Relaxed structures from a DFT study of cyclo[CCH(O)CH2CH2CCHCH2CH] adsorbed on Rh(111)

They can include metastable forms and reference structures, such as a clean host or a free molecule. Learned potentials proposed many of the starting structures, and made any amorphous part.

A slab (C8H9ORh64), relaxed in rev-vdW-DF2 with the first 32 atoms held:
82
Lattice="10.7803 0 0 -5.3901 9.336 0 0 0 25" pbc="T T F"
Rh 0 1.556 6
Rh 2.695 1.556 6
Rh 5.39 1.556 6
Rh 8.085 1.556 6
Rh -1.347 3.89 6
Rh 1.347 3.89 6
Rh 4.043 3.89 6
Rh 6.738 3.89 6
Rh -2.695 6.224 6
Rh 0 6.224 6
Rh 2.695 6.224 6
Rh 5.39 6.224 6
Rh -4.043 8.558 6
Rh -1.348 8.558 6
Rh 1.348 8.558 6
Rh 4.043 8.558 6
Rh 1.347 0.778 8.2
Rh 4.043 0.778 8.2
Rh 6.738 0.778 8.2
Rh 9.433 0.778 8.2
Rh 0 3.112 8.2
Rh 2.695 3.112 8.2
Rh 5.39 3.112 8.2
Rh 8.085 3.112 8.2
Rh -1.347 5.446 8.2
Rh 1.347 5.446 8.2
Rh 4.043 5.446 8.2
Rh 6.738 5.446 8.2
Rh -2.695 7.78 8.2
Rh 0 7.78 8.2
Rh 2.695 7.78 8.2
Rh 5.39 7.78 8.2
Rh 0.009 0.007 10.367
Rh 5.367 0.016 10.381
Rh 8.073 0.006 10.366
Rh 1.353 2.347 10.393
Rh 4.041 2.339 10.369
Rh 6.72 2.339 10.362
Rh 9.43 2.335 10.367
Rh -0.003 4.669 10.381
Rh 2.676 4.655 10.391
Rh 5.38 4.672 10.364
Rh 8.072 4.678 10.363
Rh -1.358 7.009 10.362
Rh 1.336 7.008 10.367
Rh 4.036 7 10.364
Rh 6.731 7.01 10.367
Rh -2.701 9.335 10.37
Rh -0.07 1.576 12.526
Rh 8.063 1.563 12.527
Rh -1.39 3.907 12.523
Rh 6.727 3.905 12.522
Rh -2.711 6.226 12.525
Rh -0.021 6.243 12.524
Rh 2.698 6.246 12.528
Rh 5.376 6.237 12.532
Rh 1.356 8.558 12.53
Rh 4.034 8.558 12.527
Rh 2.665 1.562 12.648
Rh 5.418 1.556 12.615
Rh 1.323 3.915 12.602
Rh 4.03 3.873 12.632
Rh -1.334 8.535 12.603
Rh -4.046 8.591 12.653
C 2.173 0.297 14.214
C 3.52 2.638 14.192
C 4.713 1.869 14.591
O 1.432 3.882 14.561
C -1.942 8.984 14.574
H 0.316 1.269 14.784
H 5.487 2.468 15.101
H -2.07 8.012 15.084
C 4.524 0.5 15.246
C 2.491 3.178 15.172
H 0.093 9.293 15.248
C 1.255 0.901 15.259
H 3.022 3.886 15.85
H 0.938 0.107 15.962
C 1.885 2.062 16.055
H 4.262 0.637 16.319
H 2.654 1.688 16.746
H 1.102 2.532 16.671

A slab (C8H9ORh64), relaxed in rev-vdW-DF2 with the first 32 atoms held:
82
Lattice="10.7803 0 0 -5.3901 9.336 0 0 0 25" pbc="T T F"
Rh 0 1.556 6
Rh 2.695 1.556 6
Rh 5.39 1.556 6
Rh 8.085 1.556 6
Rh -1.347 3.89 6
Rh 1.347 3.89 6
Rh 4.043 3.89 6
Rh 6.738 3.89 6
Rh -2.695 6.224 6
Rh 0 6.224 6
Rh 2.695 6.224 6
Rh 5.39 6.224 6
Rh -4.043 8.558 6
Rh -1.348 8.558 6
Rh 1.348 8.558 6
Rh 4.043 8.558 6
Rh 1.347 0.778 8.2
Rh 4.043 0.778 8.2
Rh 6.738 0.778 8.2
Rh 9.433 0.778 8.2
Rh 0 3.112 8.2
Rh 2.695 3.112 8.2
Rh 5.39 3.112 8.2
Rh 8.085 3.112 8.2
Rh -1.347 5.446 8.2
Rh 1.347 5.446 8.2
Rh 4.043 5.446 8.2
Rh 6.738 5.446 8.2
Rh -2.695 7.78 8.2
Rh 0 7.78 8.2
Rh 2.695 7.78 8.2
Rh 5.39 7.78 8.2
Rh 2.689 0.007 10.366
Rh 5.376 0.005 10.374
Rh 8.094 -0.001 10.364
Rh -1.345 2.332 10.361
Rh 1.35 2.336 10.368
Rh 4.035 2.343 10.371
Rh 6.735 2.345 10.358
Rh -2.705 4.697 10.389
Rh 0.003 4.678 10.357
Rh 2.702 4.675 10.375
Rh 5.371 4.673 10.382
Rh -1.354 7.011 10.357
Rh 1.346 7.012 10.355
Rh 4.034 7.006 10.369
Rh 6.728 7.003 10.376
Rh -5.364 9.312 10.415
Rh 0 1.581 12.536
Rh 2.685 1.59 12.535
Rh 5.386 1.581 12.532
Rh 8.079 1.571 12.523
Rh -1.342 3.896 12.519
Rh 1.331 3.883 12.531
Rh 6.769 3.872 12.518
Rh 0.011 6.225 12.516
Rh -1.319 8.597 12.52
Rh 1.326 8.581 12.514
Rh -2.661 6.2 12.564
Rh 2.638 6.229 12.571
Rh 3.978 8.605 12.61
Rh 4.077 3.915 12.695
Rh 5.33 6.215 12.667
Rh -4.07 8.549 12.74
O -2.897 7.42 14.236
C 5.579 7.555 14.183
C 4.45 5.21 14.269
C 3.18 5.922 14.553
C 4.335 8.178 14.629
H 7.405 5.135 14.825
H 2.421 5.274 15.029
C -4.058 7.132 15.074
H 4.472 9.123 15.182
C 3.307 7.261 15.274
H 2.325 7.76 15.328
H 5.57 3.831 15.505
C 5.35 4.912 15.472
C 6.709 5.651 15.516
H -3.977 7.807 15.949
H 3.617 7.074 16.33
H 4.774 5.139 16.388
H 7.139 5.553 16.526
